Relaxed structures from a DFT study of an O vacancy near the interface of amorphous SiO2 on amorphous InGaZnO4 (model 2)

They can include metastable forms and reference structures, such as a clean host or a free molecule. Learned potentials proposed many of the starting structures, and made any amorphous part.

A reaction's end (Ga20HIn20O149Si35Zn20, net moment 1 μB), relaxed in HSE06:
245
Lattice="11 0 0 0 11 0 0 0 26.7144" pbc="T T T"
In 8.351 5.657 0.044
O 6.946 1.389 0.081
In 0.013 9.027 0.091
O 3.538 9.055 0.099
Zn 9.006 1.132 0.198
O 7.223 3.879 0.53
Zn 10.705 3.495 0.625
O 6.756 6.856 0.745
Zn 5.877 0.087 0.906
O 6.814 9.423 0.902
O 9.748 10.544 0.981
Ga 2.561 10.519 1.114
Zn 2.695 7.56 1.208
O 9.798 7.856 1.364
O 9.486 2.376 1.739
Zn 2.334 2.571 1.738
O 3.997 6.262 1.708
O 4.246 0.009 1.797
O 1.488 9.16 1.808
O 0.977 4.065 2.031
O 9.065 5.315 2.051
O 1.644 0.85 2.158
Zn 10.738 6.524 2.335
In 8.514 9.23 2.267
Zn 10.556 0.747 2.428
In 7.904 3.419 2.595
In 5.758 6.658 2.594
O 1.52 6.827 2.94
O 3.518 3.351 2.973
In 2.881 5.274 3.206
O 6.605 2.019 3.39
O 7.484 7.64 3.455
Ga 4.569 10.271 3.484
O 8.933 10.816 3.534
O 6.771 5.072 3.643
Ga 1.648 8.584 3.637
O 3.541 8.768 3.735
In 0.099 3.629 3.849
Ga 8.509 5.979 3.797
O 6.363 10.192 3.78
Zn 4.807 2.408 4.026
O 0.159 1.648 4.22
Zn 1.913 0.821 4.263
Ga 7.366 0.666 4.42
O 9.158 4.049 4.373
O 4.457 6.276 4.422
O 10.092 6.685 4.403
O 3.862 0.631 4.509
O 0.924 10.007 4.611
Zn 10.089 0.11 5.142
O 1.555 4.662 5.088
Zn 6.889 8.682 5.124
Ga 5.746 5.154 5.328
Ga 3.724 7.729 5.464
O 1.791 7.788 5.546
O 8.619 1.343 5.645
O 4.569 3.675 5.588
O 5.034 9.021 5.982
Ga 2.778 3.641 6.141
In 0.253 6.359 6.113
O 6.637 6.73 6.141
O 8.312 9.571 6.108
O 6.164 0.973 6.262
O 2.349 1.835 6.273
In 9.011 3.246 6.387
O 7.049 4.229 6.407
In 4.311 0.073 6.528
Ga 1.099 9.498 6.461
O 0.004 10.993 6.911
O 3.952 6.702 7.043
O 9.548 5.318 7.085
Zn 7.851 0.39 7.286
Zn 6.154 2.699 7.283
Ga 7.736 5.797 7.322
O 2.696 9.898 7.271
Ga 0.884 1.515 7.402
O 10.86 3.032 7.377
O 10.872 8.347 7.446
Zn 5.552 7.751 7.506
Ga 9.049 8.843 7.582
O 2.809 4.139 7.896
O 8.044 2.285 8.127
O 1.045 6.113 8.173
O 8.212 7.399 8.34
Ga 2.947 5.973 8.368
O 4.399 0.629 8.603
Zn 10.921 4.544 8.602
O 8.367 10.123 8.788
Zn 3.316 2.533 8.887
O 5.391 3.083 9.013
O 1.633 1.486 9.085
O 7.164 5.275 9.066
O 5.413 8.755 9.068
Ga 0.639 7.837 9.234
In 3.535 9.718 9.182
O 2.546 7.762 9.554
Ga 8.59 2.717 9.805
O 4.141 5.778 9.815
Ga 8.68 6.207 9.824
Ga 5.628 4.673 9.915
Zn 9.819 10.588 10.026
O 9.474 4.41 10.124
O 0.484 9.589 10.056
O 9.939 1.525 10.185
O 10.293 7.102 10.235
In 7.021 8.992 10.302
In 5.265 1.362 10.416
Ga 0.669 2.007 10.533
O 3.692 2.658 10.867
O 1.028 3.803 10.895
O 7.342 2.177 11.09
Ga 3.662 7.089 11.145
O 3.465 10.576 11.066
O 7.843 7.162 11.182
O 6.088 10.659 11.304
O 8.708 9.76 11.528
Ga 2.724 3.911 11.693
O 5.898 4.776 11.741
In 1.546 10.123 11.757
Zn 10.563 4.692 11.912
O 5.257 7.875 11.891
O 0.895 1.11 12.11
O 2.97 5.687 12.248
In 9.623 7.968 12.253
O 2.67 8.274 12.286
In 7.634 0.436 12.418
Zn 6.879 3.406 12.661
O 10.742 6.328 12.833
In 6.657 6.441 12.774
In 4.362 9.649 12.757
Zn 1.416 7.084 13.197
O 0.275 9.066 13.323
O 6.194 1.822 13.468
O 2.568 3.448 13.468
O 8.04 4.739 13.532
O 10.296 3.462 13.603
O 8.137 7.597 13.843
O 2.397 10.504 13.801
O 8.947 0.708 13.871
In 0.92 2.128 13.885
O 5.528 10.486 14.198
In 3.434 5.123 14.27
O 5.266 6.222 14.426
Si 1.101 9.875 14.499
Si 9.124 4.084 14.566
Si 5.588 1.003 14.738
O 0.125 0.073 15.022
O 2.149 6.545 15.085
O 4.153 1.626 15.169
Si 9.487 10.992 15.175
O 8.249 3.016 15.418
Si 8.162 8.106 15.377
O 8.936 9.504 15.374
O 4.029 8.25 15.605
O 1.607 2.436 15.734
O 9.798 4.99 15.745
Si 5.288 7.237 15.722
O 6.604 8.12 15.842
O 1.437 8.949 15.774
O 6.555 1.146 16.043
Si 3.14 2.442 16.1
Si 2.523 7.802 16.053
O 3.771 4.043 16.167
O 9.14 0.805 16.52
Si 7.929 1.867 16.5
O 8.905 7.24 16.503
O 5.049 6.235 16.969
Si 9.322 5.797 17.066
Si 4.552 4.779 17.445
O 3.216 1.945 17.62
O 2.581 7.541 17.634
O 5.786 3.866 17.842
O 8.069 5.098 17.812
O 7.887 2.462 18.002
O 10.455 5.992 18.197
O 0.87 0.681 18.379
Si 7.272 3.868 18.481
Si 2.095 1.724 18.746
O 3.566 4.922 18.684
O 1.414 3.101 19.229
Si 2.528 8.095 19.157
O 10.018 9.685 19.268
H 1.116 8.306 19.445
O 3.287 9.511 19.43
Si 0.005 10.963 19.559
Si 10.93 6.266 19.733
O 3.009 1.111 19.933
O 7.21 3.988 20.082
Si 3.63 5.496 20.204
O 3.234 7.05 20.158
O 10.072 1.051 20.332
O 9.971 7.365 20.497
Si 2.747 10.626 20.49
O 10.97 4.845 20.562
Si 9.468 8.899 20.62
O 1.15 10.446 20.597
Si 1.23 3.817 20.665
O 5.111 5.386 20.797
O 7.87 8.922 20.965
O 2.571 4.641 21.058
Si 6.375 4.552 21.354
O 7.878 0.435 21.788
Si 9.497 0.512 21.756
O 1.065 2.659 21.771
O 9.973 9.919 21.828
O 3.343 10.523 21.954
O 5.804 3.317 22.224
O 7.298 5.522 22.227
Si 7.363 9.924 22.174
O 5.771 9.804 22.269
O 10.061 1.446 22.936
Si 4.553 10.576 22.99
Si 0.485 2.184 23.185
O 5.051 1.063 23.351
O 9.575 4.941 23.395
O 8.851 7.364 23.378
Si 8.237 5.862 23.499
Si 5.328 2.626 23.584
O 7.945 9.708 23.68
O 1.395 1.17 24.065
O 3.932 3.261 24.161
O 0.468 3.456 24.158
O 0.916 5.975 24.279
O 4.016 9.881 24.332
Si 8.924 8.623 24.392
Si 10.756 4.854 24.468
O 6.467 2.859 24.724
O 3.2 7.351 24.767
O 7.512 5.626 24.891
O 10.359 9.106 24.864
Si 4.03 8.63 25.345
Si 2.055 6.36 25.365
O 5.596 8.234 25.47
Si 1.206 1.256 25.681
Si 3.459 3.493 25.685
O 8.187 8.157 25.786
O 2.789 4.949 25.852
O 10.206 4.856 26.015
O 10.785 1.827 26.184
O 2.364 2.371 26.261
Si 6.352 2.862 26.343
O 1.541 10.806 26.291
Si 6.769 8.193 26.545
O 4.753 3.145 26.636
O 1.328 7.115 26.59
